Relaxed structures from a DFT study of these cases:
- an O vacancy with added 2 H near the interface of amorphous SiO2 on amorphous InGaZnO4
- an O vacancy near the interface of amorphous SiO2 on amorphous InGaZnO4

They can include metastable forms and reference structures, such as a clean host or a free molecule. Learned potentials proposed many of the starting structures, and made any amorphous part.

A periodic cell (Ga20H2In20O149Si35Zn20, charge +2), relaxed in r2SCAN:
246
Lattice="11 0 0 0 11 0 0 0 26.3236" pbc="T T T"
O 9.9 0.531 0.072
O 6.511 4.382 0.145
O 7.713 9.919 0.198
O 4.779 10.108 0.235
O 6.925 1.707 0.302
O 4.531 2.593 0.328
Zn 0.414 5.88 0.481
O 1.596 7.48 0.548
Zn 8.908 2.035 0.562
Ga 6.337 0.049 0.757
O 2.076 10.295 0.756
In 5.461 5.924 1.059
O 6.821 7.446 1.107
O 9.507 5.931 1.193
O 10.094 9.12 1.155
In 1.956 1.211 1.833
Ga 0.998 8.891 1.848
In 8.784 7.66 1.977
O 8.899 3.211 2.084
O 0.894 4.875 2.144
O 6.094 10.826 2.534
Zn 4.551 9.523 2.639
Ga 10.415 3.929 2.743
O 4.359 5.463 2.692
O 2.7 8.634 2.867
Zn 2.624 4.57 2.959
O 5.905 2.908 3.123
O 10.916 7.683 3.121
O 0.758 10.531 3.055
O 3.493 0.183 3.22
O 0.322 2.267 3.167
Zn 7.787 2.547 3.495
H 1.222 2.604 3.508
O 2.72 2.798 3.642
O 8.143 8.614 3.709
Ga 5.587 4.567 3.842
Zn 3.594 7.22 3.898
Zn 7.423 10.355 3.911
In 5.09 1.235 4.036
O 7.013 5.715 3.958
Zn 0.558 6.122 4.099
Ga 2.233 10.117 4.125
O 8.579 0.902 4.216
O 5.119 8.343 4.247
O 10.217 4.649 4.474
In 10.66 0.728 4.612
O 2.433 5.856 4.586
Zn 6.816 7.493 4.893
In 9.917 8.362 4.861
O 6.186 10.947 5.317
O 1.758 0.68 5.394
Ga 2.628 2.297 5.414
O 7.261 3.183 5.502
O 4.771 4.676 5.477
In 8.291 5.028 5.528
O 2.605 9.129 5.633
O 10.642 9.98 5.803
O 4.366 1.994 5.91
O 8.639 7.053 5.902
O 0.258 7.064 6.025
Zn 5.047 9.383 6
O 10.153 1.958 6.274
Zn 10.866 3.755 6.316
Ga 3.137 5.104 6.253
In 7.97 1.33 6.38
O 1.86 3.69 6.395
Ga 1.814 7.8 6.629
Ga 5.605 3.565 6.77
O 6.253 7.999 6.926
O 9.515 4.848 7.292
O 2.992 6.576 7.283
In 2.006 10.625 7.273
O 8.19 10.564 7.445
Ga 10.031 6.7 7.484
O 6.171 1.899 7.632
O 6.702 4.959 7.575
O 4.216 10.199 7.567
Ga 4.571 0.995 7.738
Zn 10.062 9.973 7.707
O 4.036 4.07 7.926
Ga 7.562 8.887 7.888
O 2.795 1.434 8.048
O 1.564 8.753 8.223
O 9.286 8.217 8.262
Zn 10.414 1.786 8.374
O 8.534 2.284 8.423
Zn 5.74 6.662 8.386
O 0.366 0.129 8.491
Ga 2.431 3.167 8.49
Ga 7.977 4.066 8.646
O 0.418 6.231 8.727
O 0.597 3.332 8.816
Ga 6.858 1.505 9.423
In 2.317 7.02 9.401
O 4.367 7.657 9.443
O 6.873 9.101 9.596
O 5.055 0.738 9.672
Ga 10.794 4.778 9.659
In 4.792 9.626 9.803
O 6.66 3.339 9.923
Zn 4.881 4.16 9.905
O 8.961 5.004 9.903
Zn 0.954 9.724 10.054
O 3.186 3.069 10.257
O 6.261 6.095 10.402
O 3.457 5.604 10.572
O 2.87 10.177 10.731
O 7.694 0.709 10.836
O 10.314 10.389 10.825
In 8.382 9.633 10.949
In 3.164 1.176 11.038
O 1.416 8.045 11.089
Ga 7.92 5.875 11.23
O 0.538 5.034 11.325
Ga 4.772 6.743 11.334
O 9.761 2.569 11.406
Zn 2.352 4.291 11.531
O 8.946 7.342 11.653
Ga 10.575 0.951 11.82
In 7.739 2.643 11.868
O 1.277 1.662 11.957
O 4.783 8.531 12.006
O 5.69 2.49 12.314
In 0.17 6.94 12.367
Zn 10.564 3.877 12.616
O 7.597 4.656 12.57
In 2.715 8.955 12.758
O 7.598 9.499 12.868
O 4.577 5.729 13.049
O 3.596 1.115 13.096
O 9.921 0.09 13.381
O 2.207 6.885 13.388
Si 5.115 1.542 13.538
O 2.455 4.184 13.452
Ga 5.774 9.202 13.538
O 10.236 5.535 13.646
Zn 8.529 7.899 13.572
O 5.93 0.137 13.66
O 10.422 8.43 13.658
O 1.373 10.215 13.717
Zn 7.911 0.205 13.826
In 5.969 4.242 13.912
Si 3.128 5.633 13.889
In 1.885 2.05 14.013
O 8.208 2.117 14.021
O 10.844 2.706 14.135
Si 10.84 9.928 14.112
O 6.639 7.725 14.362
O 4.089 9.188 14.5
O 5.136 2.549 14.771
Si 9.461 2.568 14.988
Si 9.77 5.477 15.2
O 8.667 6.68 15.409
O 9.088 4.052 15.533
O 3.466 5.635 15.465
O 6.385 5.3 15.551
Si 7.009 6.742 15.619
O 10.372 10.049 15.67
O 2.087 2.017 15.988
O 0.053 5.691 16.14
Si 4.051 9.658 16.079
O 9.708 1.552 16.216
O 5.394 10.533 16.275
O 7.897 10.745 16.444
O 2.746 10.511 16.462
Si 9.503 0.002 16.641
O 4.426 3.697 17.019
Si 3.627 5.077 16.988
O 6.636 7.445 17.018
Si 2.469 0.98 17.135
O 4.178 8.422 17.1
Si 6.513 0.133 17.254
O 6.319 1.731 17.401
O 2.131 4.898 17.59
Si 0.614 5.442 17.627
Si 4.972 2.495 17.92
O 4.486 6.062 17.949
Si 5.247 7.472 17.861
O 3.791 1.391 17.997
O 1.277 0.864 18.219
O 9.924 10.705 18.159
O 10.661 4.419 18.444
O 0.578 6.882 18.362
O 6.458 10.472 18.736
Si 10.927 0.63 19.042
O 10.083 1.984 19.291
O 5.716 8.01 19.322
O 5.354 3.094 19.385
Si 10.396 3.49 19.734
O 2.6 7.993 19.666
Si 1.153 7.271 19.803
Si 5.859 9.527 19.901
O 4.341 9.883 20.366
O 3.133 3.999 20.474
O 0.156 8.311 20.535
O 0.268 10.947 20.455
O 0.684 3.411 20.702
Si 4.717 3.826 20.654
O 9.18 4.071 20.651
O 1.316 5.953 20.726
O 5.285 5.327 20.914
Si 3.322 8.754 20.907
Si 1.774 4.476 21.172
O 6.732 9.637 21.257
Si 0.602 9.651 21.335
O 2.168 9.529 21.736
O 4.009 7.593 21.827
O 4.997 2.946 21.984
Si 4.977 6.34 22.132
Si 8.834 3.865 22.207
O 7.621 2.822 22.364
O 6.406 6.942 22.546
O 10.801 9.738 22.721
O 6.059 0.723 22.787
O 1.929 4.501 22.791
O 8.88 7.886 22.835
Si 6.732 10.257 22.764
Si 6.176 2.314 22.864
O 8.415 5.266 22.922
O 10.137 3.382 23.05
O 8.305 10.459 23.145
Si 7.832 6.73 23.215
O 4.343 5.46 23.381
Si 9.418 9.321 23.379
O 6.009 9.359 23.888
Si 2.915 4.94 23.973
O 5.947 2.812 24.403
Si 10.405 3.503 24.639
O 2.336 6.236 24.789
O 7.575 6.764 24.848
O 2.965 3.66 25.011
O 2.923 8.975 25.044
O 9.688 9.197 24.97
O 3.182 0.813 25.224
O 0.475 2.384 25.166
O 10.718 4.998 25.2
H 0.063 1.519 25.372
O 8.927 3.24 25.352
In 6.269 8.377 25.602
Si 2.782 7.486 25.718
Si 3.058 2.311 25.944
In 8.497 5.207 25.896
Si 3.221 10.32 25.919
Si 5.988 2.895 25.993
O 4.345 7.199 26.196
Si 9.383 10.029 26.314

A periodic cell (Ga20H2In20O149Si35Zn20, charge +2), relaxed in r2SCAN:
246
Lattice="11 0 0 0 11 0 0 0 26.3236" pbc="T T T"
O 6.679 4.476 0.012
O 7.664 10.011 0.092
O 4.722 10.264 0.137
O 6.971 1.76 0.296
Zn 0.396 5.84 0.593
O 1.573 7.466 0.581
Ga 6.286 0.115 0.73
Zn 8.901 2.144 0.659
O 4.722 2.934 0.702
O 2.005 10.42 0.882
In 5.536 5.949 1
O 9.471 6.013 0.978
O 6.771 7.572 1.106
O 10.002 9.149 1.165
H 5.079 2.897 1.636
In 2.138 1.548 1.92
Ga 0.999 8.829 1.908
In 8.75 7.59 1.995
O 0.938 4.719 2.139
O 9.014 3.185 2.212
O 6.079 10.848 2.502
O 4.447 5.471 2.643
Zn 4.587 9.513 2.697
O 2.77 8.597 2.841
Ga 10.65 3.608 2.906
Zn 2.694 4.562 2.926
O 10.867 7.475 3.016
O 5.954 2.908 3.079
O 3.462 0.174 3.208
O 0.453 1.972 3.151
O 0.566 10.065 3.345
O 3.112 2.788 3.526
Zn 7.833 2.534 3.562
O 8.203 8.646 3.696
Ga 5.65 4.588 3.828
O 7.09 5.724 3.914
Zn 3.659 7.181 3.869
Zn 7.402 10.349 3.91
In 5.062 1.259 4.059
Zn 0.566 6.032 4.128
Ga 2.241 10.07 4.116
O 5.181 8.308 4.244
O 8.575 0.868 4.269
O 10.331 4.508 4.532
O 2.478 5.817 4.533
In 10.681 0.69 4.646
In 10.073 8.449 4.734
Zn 6.912 7.512 4.909
Ga 2.599 2.296 5.241
O 6.146 10.93 5.291
O 1.788 0.655 5.373
O 7.292 3.201 5.477
O 4.817 4.677 5.452
In 8.39 5.02 5.461
O 2.691 9.119 5.63
O 8.758 7.057 5.799
O 4.31 1.986 5.921
O 10.598 9.992 5.923
O 0.324 7.094 5.959
Zn 5.021 9.353 5.994
Ga 3.162 5.078 6.22
O 10.164 1.927 6.313
O 1.893 3.654 6.298
In 8.001 1.336 6.399
Zn 10.902 3.715 6.422
Ga 1.867 7.805 6.617
Ga 5.618 3.581 6.77
O 6.289 7.993 6.905
O 9.512 4.873 7.285
O 3.015 6.549 7.257
In 1.992 10.64 7.269
Ga 10.035 6.746 7.392
O 6.175 1.915 7.595
O 6.687 4.972 7.585
O 4.23 10.199 7.569
O 8.13 10.625 7.578
Ga 4.567 1.002 7.703
Zn 10.023 9.989 7.783
O 4.032 4.067 7.899
Ga 7.545 8.904 7.906
O 2.796 1.398 8.138
O 9.26 8.211 8.245
O 1.594 8.761 8.203
Zn 10.409 1.779 8.418
O 8.539 2.307 8.429
Zn 5.735 6.659 8.372
O 0.371 0.131 8.536
Ga 2.446 3.157 8.458
Ga 7.969 4.087 8.64
O 0.598 3.383 8.723
O 0.415 6.271 8.67
Ga 6.874 1.489 9.391
In 2.315 7.026 9.382
O 4.367 7.655 9.422
O 5.073 0.742 9.647
Ga 10.784 4.827 9.601
O 6.853 9.054 9.619
In 4.782 9.632 9.771
O 6.655 3.328 9.908
Zn 4.883 4.162 9.908
O 8.955 5.012 9.9
Zn 0.951 9.729 10.051
O 3.175 3.092 10.241
O 6.241 6.071 10.411
O 3.442 5.618 10.564
O 2.871 10.171 10.722
O 7.69 0.703 10.828
O 10.293 10.363 10.83
In 3.146 1.18 10.976
In 8.358 9.623 10.952
O 1.401 8.046 11.073
Ga 7.909 5.874 11.227
O 0.512 5.046 11.284
Ga 4.759 6.744 11.33
O 9.749 2.561 11.38
Zn 2.328 4.306 11.507
O 8.931 7.338 11.662
Ga 10.552 0.94 11.803
In 7.725 2.644 11.838
O 1.257 1.648 11.915
O 4.765 8.523 12.002
O 5.68 2.511 12.308
In 0.152 6.946 12.355
Zn 10.541 3.887 12.58
O 7.603 4.651 12.569
In 2.699 8.961 12.734
O 7.579 9.493 12.874
O 3.576 1.127 13.045
O 4.555 5.722 13.05
O 9.903 0.092 13.376
O 2.421 4.186 13.427
O 2.187 6.888 13.374
Si 5.087 1.545 13.511
Ga 5.75 9.202 13.526
O 5.902 0.14 13.628
Zn 8.511 7.898 13.579
O 10.254 5.534 13.655
O 10.407 8.43 13.661
O 1.357 10.22 13.704
Zn 7.884 0.208 13.803
In 5.953 4.229 13.892
Si 3.099 5.629 13.876
In 1.864 2.045 13.967
O 8.184 2.115 14
O 10.822 2.708 14.101
Si 10.826 9.931 14.104
O 6.605 7.728 14.366
O 4.06 9.197 14.485
O 5.097 2.541 14.755
Si 9.442 2.569 14.955
Si 9.748 5.473 15.196
O 8.634 6.671 15.39
O 9.063 4.047 15.51
O 6.352 5.289 15.536
O 3.406 5.623 15.461
Si 6.974 6.732 15.608
O 10.366 10.058 15.667
O 2.072 2.02 15.945
Si 4.021 9.67 16.06
O 9.693 1.565 16.194
O 10.992 5.686 16.189
O 5.365 10.547 16.247
O 7.878 10.755 16.407
O 2.713 10.514 16.456
Si 9.484 0.017 16.617
O 4.41 3.71 17.023
Si 3.576 5.068 16.981
O 6.601 7.416 17.019
Si 2.438 0.994 17.104
O 4.158 8.44 17.086
Si 6.494 0.141 17.215
O 6.298 1.737 17.378
O 2.083 4.844 17.594
Si 0.579 5.429 17.662
Si 5.205 7.472 17.849
Si 4.949 2.491 17.903
O 4.411 6.079 17.94
O 3.761 1.394 17.973
O 9.884 10.739 18.146
O 1.235 0.911 18.186
O 0.623 6.878 18.382
O 10.601 4.462 18.532
O 6.449 10.471 18.695
Si 10.902 0.649 19.025
O 10.058 1.996 19.338
O 5.682 8.021 19.31
O 5.336 3.061 19.383
O 2.644 8.027 19.681
Si 10.332 3.504 19.8
Si 1.222 7.258 19.813
Si 5.862 9.541 19.872
O 4.364 9.921 20.388
O 0.271 10.917 20.41
O 3.07 3.771 20.506
Si 4.667 3.768 20.647
O 0.207 8.264 20.574
O 1.46 5.93 20.706
O 0.605 3.449 20.782
O 9.108 4.039 20.759
O 5.078 5.325 20.848
Si 3.349 8.79 20.929
Si 1.784 4.433 21.193
O 6.766 9.671 21.209
Si 0.62 9.646 21.318
O 2.183 9.564 21.744
O 4.04 7.641 21.867
O 5.053 2.97 22.001
Si 4.946 6.327 22.101
Si 8.86 3.844 22.338
O 6.461 6.799 22.375
O 7.625 2.854 22.616
O 10.793 9.755 22.692
Si 6.727 10.251 22.73
O 6.061 0.72 22.823
O 1.954 4.504 22.812
O 8.877 7.883 22.77
Si 6.144 2.31 22.958
O 10.204 3.336 23.098
O 8.51 5.266 23.117
O 8.295 10.452 23.144
Si 7.815 6.752 23.19
Si 9.411 9.311 23.329
O 4.363 5.474 23.397
O 6.005 9.27 23.778
Si 2.925 4.974 24
O 5.762 2.747 24.495
Si 10.585 3.475 24.663
O 2.36 6.297 24.774
O 7.506 6.861 24.8
O 9.699 9.174 24.926
O 0.694 2.346 25.112
O 2.964 3.685 25.052
O 2.823 9.044 25.142
O 2.947 0.872 25.208
O 10.888 4.976 25.184
O 9.137 3.196 25.412
In 8.613 5.255 25.642
In 6.17 8.439 25.583
Si 2.264 2.314 25.671
H 10.593 0.791 25.75
Si 2.756 7.525 25.751
Si 6.035 2.99 26.042
Si 3.097 10.42 25.989
O 4.332 7.248 26.201
O 9.83 0.517 26.293
Si 9.304 9.932 26.274

A periodic cell (Ga20H2In20O149Si35Zn20, charge +4), relaxed in HSE06:
246
Lattice="11 0 0 0 11 0 0 0 26.3236" pbc="T T T"
Si 9.446 9.954 0.002
O 4.072 2.726 0.07
O 6.17 4.421 0.115
O 4.437 7.57 0.138
O 7.79 10.017 0.113
O 10.109 0.423 0.174
Zn 0.468 6.245 0.152
O 6.596 1.876 0.606
O 1.646 7.731 0.601
O 2.601 0.003 0.709
Ga 6.324 0.057 0.71
Zn 9.139 1.93 0.996
O 6.997 7.331 1.025
H 1.281 4.06 1.052
O 9.713 5.909 1.083
In 0.917 0.987 1.164
In 5.434 6.064 1.225
O 10.062 8.999 1.175
O 8.426 3.734 1.748
O 1.037 4.772 1.658
In 8.819 7.528 2.05
Ga 0.834 8.758 2.101
O 10.831 2.37 2.287
Ga 10.16 4.253 2.253
O 5.901 10.628 2.406
Zn 7.167 2.539 2.581
O 8.453 1.05 2.818
O 4.266 5.587 2.788
O 0.602 10.6 2.831
Zn 4.345 9.642 2.854
H 3.476 2.633 3.016
Zn 2.486 4.787 2.97
O 2.524 8.771 3.028
O 5.403 2.912 3.194
O 10.755 7.724 3.269
O 2.613 2.903 3.37
O 8.004 8.625 3.606
Zn 7.504 10.492 3.561
O 3.537 0.154 3.795
O 6.901 5.667 3.773
O 10.05 4.897 3.948
Zn 3.466 7.249 3.921
Ga 5.469 4.567 4.047
In 10.236 1.131 4.076
Ga 1.937 10.405 4.163
In 5.086 1.259 4.445
Zn 0.331 6.202 4.41
O 4.988 8.31 4.413
O 2.21 5.943 4.544
Zn 6.752 7.433 4.728
In 9.647 8.55 4.95
O 6.67 0.269 5.179
O 1.213 0.979 5.197
Ga 2.317 2.432 5.176
In 8.364 4.827 5.204
O 9.578 10.531 5.404
O 9.493 2.511 5.468
O 6.781 3.442 5.539
O 4.524 4.913 5.572
O 8.447 6.932 5.723
O 1.561 9.431 5.678
O 3.971 2.172 5.96
O 1.472 3.799 6.066
O 10.982 7.255 6.073
Zn 4.853 9.165 6.131
In 7.768 1.614 6.338
Ga 2.798 5.156 6.294
Zn 10.646 3.437 6.782
Ga 1.474 8.011 6.811
Ga 5.291 3.722 6.877
O 3.826 10.466 6.948
O 6.131 8.104 7.113
O 9.309 4.901 7.196
O 2.701 6.749 7.23
In 1.691 10.904 7.238
Ga 9.707 6.751 7.376
Zn 9.614 10.433 7.417
O 5.9 2.007 7.626
Ga 4.396 0.963 7.784
O 3.584 4.21 7.828
O 6.378 4.921 7.892
O 9.142 8.5 7.852
O 7.663 10.878 7.893
O 10.953 0.515 8.136
Ga 7.378 9.017 8.082
O 8.643 2.407 8.153
Zn 5.561 6.597 8.34
O 1.542 8.991 8.396
O 2.68 1.38 8.453
Ga 7.83 4.02 8.625
Ga 2.41 3.186 8.747
O 0.177 6.458 8.707
O 0.537 3.467 8.803
Ga 6.891 1.101 9.231
Zn 10.194 1.849 9.285
In 2.268 7.048 9.405
O 5.089 0.379 9.517
O 4.358 7.561 9.487
Ga 10.693 4.97 9.613
O 8.845 4.986 9.85
O 6.842 2.929 9.919
O 6.939 8.813 9.856
In 4.909 9.406 10.198
Zn 0.922 9.54 10.182
O 3.329 3.051 10.431
Zn 5.213 3.726 10.627
O 3.131 5.696 10.732
O 7.678 0.444 10.787
O 6.09 5.604 10.76
O 10.349 10.367 10.804
O 2.962 10.041 10.939
In 3.092 1.064 11.018
In 8.46 9.473 11.149
O 9.788 2.289 11.191
O 1.398 7.95 11.199
O 0.351 4.955 11.334
Ga 7.876 5.713 11.303
Ga 4.635 6.499 11.459
Zn 2.201 4.246 11.595
O 8.842 7.208 11.743
In 7.753 2.275 11.798
O 1.29 1.598 11.934
Ga 10.651 0.806 11.99
O 4.827 8.299 12.089
O 5.677 2.484 12.265
Zn 10.175 3.887 12.535
In 0.3 6.797 12.53
O 7.909 4.323 12.556
In 2.743 8.859 12.854
O 3.562 1.166 13.08
O 4.596 5.466 13.13
O 7.652 9.378 13.069
O 9.917 10.924 13.444
O 5.888 0.043 13.453
Si 5.101 1.459 13.481
O 2.374 4.12 13.516
O 2.3 6.79 13.468
Ga 5.828 9.029 13.584
Zn 8.574 7.721 13.684
O 10.457 8.306 13.716
O 1.375 10.115 13.732
O 10.317 5.459 13.771
O 10.746 2.583 13.899
O 8.19 1.941 13.974
In 1.859 2.074 14.022
In 6.182 4.064 13.961
Si 3.162 5.491 13.977
Zn 7.82 0.036 14.125
Si 10.872 9.798 14.184
O 6.639 7.522 14.405
O 4.16 9.106 14.497
O 5.286 2.395 14.744
Si 9.462 2.442 14.894
Si 9.794 5.335 15.297
O 9.065 3.903 15.456
O 3.472 5.544 15.539
O 8.696 6.544 15.479
O 6.462 5.123 15.59
Si 7.038 6.58 15.676
O 10.452 9.938 15.75
O 2.017 1.888 15.982
O 9.84 1.483 16.124
Si 4.145 9.589 16.07
O 5.505 10.461 16.203
O 0 5.445 16.32
O 7.977 10.774 16.302
O 2.84 10.436 16.401
Si 9.595 10.973 16.64
O 4.502 3.627 17.016
Si 3.638 4.965 17.047
Si 2.494 0.866 17.11
O 6.671 7.262 17.067
O 4.286 8.357 17.069
Si 6.599 0.092 17.196
O 6.351 1.665 17.409
O 2.148 4.659 17.604
Si 0.681 5.321 17.771
O 3.812 1.32 17.945
Si 4.995 2.417 17.934
Si 5.276 7.379 17.887
O 4.444 6.008 17.988
O 1.349 0.612 18.211
O 9.88 10.769 18.191
O 0.832 6.861 18.266
O 6.696 10.367 18.622
O 10.734 4.447 18.766
Si 0.036 0.474 19.107
O 5.805 7.983 19.291
O 5.326 2.998 19.401
O 10.433 1.911 19.498
O 2.882 8.133 19.54
Si 1.572 7.192 19.653
Si 6.063 9.499 19.824
Si 10.627 3.412 20.008
O 2.088 5.753 20.161
O 4.588 10.003 20.279
O 0.323 10.597 20.418
O 0.561 7.961 20.653
Si 5 3.724 20.784
O 5.332 5.312 20.787
Si 3.607 8.837 20.816
O 0.952 3.503 20.907
O 9.432 3.736 21.07
O 6.97 9.566 21.146
O 3.437 3.629 21.154
Si 2.12 4.542 21.2
Si 0.847 9.4 21.354
O 4.442 7.724 21.67
O 2.429 9.508 21.695
O 5.837 2.988 21.941
Si 5.291 6.388 21.991
O 6.841 6.605 22.381
O 1.986 5.316 22.623
Si 9.272 3.542 22.658
Si 7.007 10.076 22.686
O 0.084 9.433 22.764
O 6.341 0.546 22.861
Si 6.574 2.12 23.046
O 8.152 2.447 23.035
O 9.185 7.589 23.021
O 8.59 10.216 23.012
O 8.779 4.957 23.315
O 4.559 5.73 23.305
Si 8.107 6.437 23.336
Si 9.666 9.09 23.391
O 10.642 3.094 23.45
O 6.334 9.037 23.714
Si 3.063 5.367 23.796
O 3.117 3.826 24.339
O 5.973 2.591 24.502
O 3.154 0.995 24.689
O 2.666 6.497 24.905
O 7.651 6.521 24.923
Si 0.003 3.522 24.966
O 9.84 9.149 25.005
O 0.427 5.03 25.091
O 2.901 9.238 25.106
Si 2.919 2.515 25.215
In 6.462 8.325 25.55
O 1.299 2.585 25.721
Si 3.421 10.686 25.665
Si 2.922 7.792 25.836
O 9.657 3.273 25.867
Si 5.669 2.906 26.033
O 5.006 10.433 25.96
In 8.311 4.909 26.149

A periodic cell (Ga20H2In20O149Si35Zn20, charge +2), relaxed in HSE06:
246
Lattice="11 0 0 0 11 0 0 0 26.3236" pbc="T T T"
Si 9.395 10.052 0.012
O 9.913 0.548 0.08
O 6.509 4.472 0.097
O 4.518 2.748 0.24
O 7.723 9.961 0.188
O 6.919 1.797 0.374
Zn 8.945 2.084 0.542
H 2.153 2.584 0.548
Zn 0.327 5.846 0.553
O 1.495 7.552 0.552
Ga 6.366 0.108 0.764
O 2.379 10.757 0.857
In 5.364 5.977 0.968
O 9.403 6.076 1.012
O 6.664 7.544 1.068
O 10.03 9.122 1.209
In 8.613 7.69 1.893
Ga 0.857 8.664 2.02
O 8.965 3.182 2.121
O 0.871 4.732 2.154
In 1.957 1.063 2.328
O 6.032 10.744 2.505
O 4.36 5.359 2.623
Zn 4.581 9.4 2.806
Ga 10.56 3.607 2.857
Zn 2.619 4.383 2.94
O 2.674 8.473 2.891
O 5.933 2.794 3.145
O 10.847 7.487 3.142
O 0.759 10.266 3.121
O 0.321 1.968 3.189
Zn 7.81 2.451 3.448
O 2.975 2.58 3.522
O 3.513 10.959 3.476
O 8.092 8.536 3.699
Ga 5.575 4.468 3.801
Zn 3.585 7.031 3.87
Zn 7.383 10.289 3.91
O 6.995 5.603 3.96
In 5.079 1.178 4.098
Zn 0.528 5.942 4.139
O 8.53 0.822 4.245
Ga 2.199 9.867 4.224
O 5.083 8.179 4.317
O 10.25 4.444 4.526
O 2.417 5.669 4.556
In 10.606 0.627 4.66
In 9.853 8.222 4.837
Zn 6.795 7.362 4.93
Ga 2.563 2.159 5.305
O 6.147 10.842 5.322
O 1.696 0.544 5.421
O 4.74 4.55 5.442
O 7.23 3.104 5.548
In 8.323 4.891 5.457
O 2.579 8.968 5.736
O 10.583 9.839 5.752
O 4.273 1.877 5.939
O 8.603 6.911 5.859
O 0.209 6.951 6.02
Zn 5.035 9.287 6.052
O 10.088 1.825 6.329
O 1.832 3.535 6.311
Ga 3.109 4.955 6.251
In 7.929 1.262 6.409
Zn 10.841 3.61 6.406
Ga 1.746 7.653 6.696
Ga 5.592 3.503 6.77
O 6.253 7.936 6.976
O 9.445 4.758 7.292
O 2.918 6.412 7.302
In 1.989 10.519 7.316
O 8.177 10.495 7.441
Ga 9.974 6.592 7.475
O 6.115 1.832 7.639
O 6.618 4.892 7.625
Zn 10.038 9.86 7.649
O 4.191 10.134 7.598
Ga 4.511 0.938 7.738
O 3.966 3.945 7.901
Ga 7.534 8.849 7.936
O 2.738 1.307 8.134
O 9.241 8.119 8.22
O 1.532 8.653 8.255
Zn 10.339 1.663 8.428
Zn 5.732 6.608 8.425
O 0.312 0.005 8.494
O 8.47 2.226 8.457
Ga 2.378 3.05 8.481
Ga 7.929 4.016 8.652
O 0.383 6.157 8.715
O 0.538 3.268 8.752
Ga 6.782 1.486 9.445
In 2.29 6.945 9.431
O 4.327 7.617 9.458
O 6.854 9.114 9.633
O 5.006 0.688 9.691
Ga 10.767 4.711 9.652
In 4.75 9.582 9.818
O 6.599 3.311 9.934
Zn 4.808 4.073 9.881
O 8.937 4.937 9.907
Zn 0.895 9.662 10.085
O 3.108 3.006 10.258
O 6.285 6.13 10.419
O 3.478 5.545 10.571
O 7.643 0.716 10.849
O 2.837 10.127 10.768
O 10.277 10.376 10.882
In 8.328 9.694 10.987
In 3.119 1.123 11.06
O 1.384 7.982 11.094
Ga 7.926 5.844 11.234
O 0.524 4.993 11.306
Ga 4.776 6.709 11.337
O 9.748 2.51 11.436
Zn 2.339 4.265 11.538
O 8.957 7.291 11.682
Ga 10.567 0.913 11.907
In 7.731 2.612 11.884
O 1.266 1.616 12.012
O 4.762 8.495 12.018
O 5.693 2.491 12.334
In 0.129 6.916 12.371
Zn 10.551 3.848 12.607
O 7.587 4.619 12.564
In 2.699 8.908 12.767
O 7.585 9.493 12.896
O 3.591 1.138 13.103
O 4.573 5.706 13.054
O 2.203 6.859 13.38
O 9.913 0.047 13.456
Si 5.112 1.539 13.543
O 2.459 4.173 13.46
Ga 5.761 9.189 13.533
O 10.235 5.501 13.642
Zn 8.513 7.884 13.57
O 5.92 0.134 13.655
O 10.409 8.39 13.707
O 1.363 10.142 13.736
In 5.967 4.227 13.908
Si 3.128 5.621 13.892
Zn 7.891 0.178 13.954
In 1.901 2.075 14.04
O 8.226 2.102 14.037
O 10.854 2.697 14.134
Si 10.841 9.879 14.163
O 6.624 7.722 14.382
O 4.084 9.206 14.492
O 5.136 2.545 14.775
Si 9.479 2.564 14.989
Si 9.771 5.467 15.193
O 8.658 6.656 15.391
O 9.111 4.042 15.547
O 6.382 5.287 15.539
O 3.459 5.637 15.466
Si 7.008 6.723 15.616
O 10.398 10.025 15.73
O 2.065 1.989 16.009
O 0.054 5.724 16.116
Si 4.064 9.674 16.067
O 9.753 1.559 16.216
O 5.4 10.561 16.254
O 7.91 10.806 16.365
O 2.761 10.505 16.487
Si 9.522 0.022 16.646
O 4.394 3.716 17.044
Si 3.616 5.104 16.994
O 6.667 7.408 17.03
O 4.228 8.429 17.06
Si 6.528 0.175 17.206
Si 2.463 0.968 17.159
O 6.306 1.763 17.384
O 2.115 4.953 17.592
Si 0.612 5.534 17.608
Si 5.271 7.485 17.849
Si 4.958 2.509 17.926
O 4.48 6.092 17.945
O 3.785 1.4 18.007
O 1.276 0.831 18.249
O 9.873 10.785 18.188
O 0.613 7.011 18.269
O 10.631 4.564 18.455
O 6.548 10.492 18.668
Si 10.905 0.694 19.058
O 10.129 2.094 19.269
O 5.734 8.066 19.294
O 5.355 3.093 19.391
O 2.632 8.193 19.547
Si 10.379 3.607 19.724
Si 1.227 7.401 19.693
Si 5.925 9.587 19.845
O 4.421 10.013 20.295
O 0.185 0.016 20.489
O 3.121 3.903 20.502
O 1.502 6.052 20.529
O 0.221 8.372 20.502
O 9.152 4.16 20.645
O 0.649 3.578 20.707
Si 4.713 3.837 20.65
O 5.189 5.378 20.827
Si 3.362 8.911 20.805
Si 1.808 4.589 21.103
O 6.82 9.712 21.177
Si 0.625 9.716 21.318
O 2.212 9.675 21.647
O 4.053 7.734 21.696
O 5.067 3.021 22.001
Si 4.993 6.464 21.999
Si 8.85 3.934 22.207
O 6.478 6.976 22.32
O 7.673 2.858 22.36
O 1.924 4.772 22.709
O 10.872 9.714 22.735
Si 6.811 10.291 22.695
O 6.127 0.753 22.753
O 8.921 7.91 22.85
Si 6.236 2.342 22.855
O 10.162 3.461 23.028
O 8.41 5.309 22.979
O 8.376 10.485 23.106
Si 7.808 6.8 23.163
O 4.36 5.693 23.311
Si 9.472 9.341 23.389
O 6.092 9.321 23.749
Si 2.911 5.229 23.874
O 6.021 2.81 24.402
Si 10.433 3.55 24.615
O 2.316 6.508 24.693
O 7.447 6.834 24.773
O 3.025 3.926 24.867
O 9.716 9.234 24.985
O 3.185 1.055 25.078
O 0.505 2.422 25.093
O 10.765 5.028 25.183
O 2.803 9.221 25.169
H 0.121 1.554 25.312
O 8.959 3.291 25.334
In 6.198 8.498 25.552
Si 3.116 2.56 25.722
In 8.475 5.277 25.732
Si 2.693 7.687 25.737
Si 3.305 10.612 25.879
Si 6.02 2.964 25.985
O 4.242 7.356 26.222
O 4.903 10.322 26.256
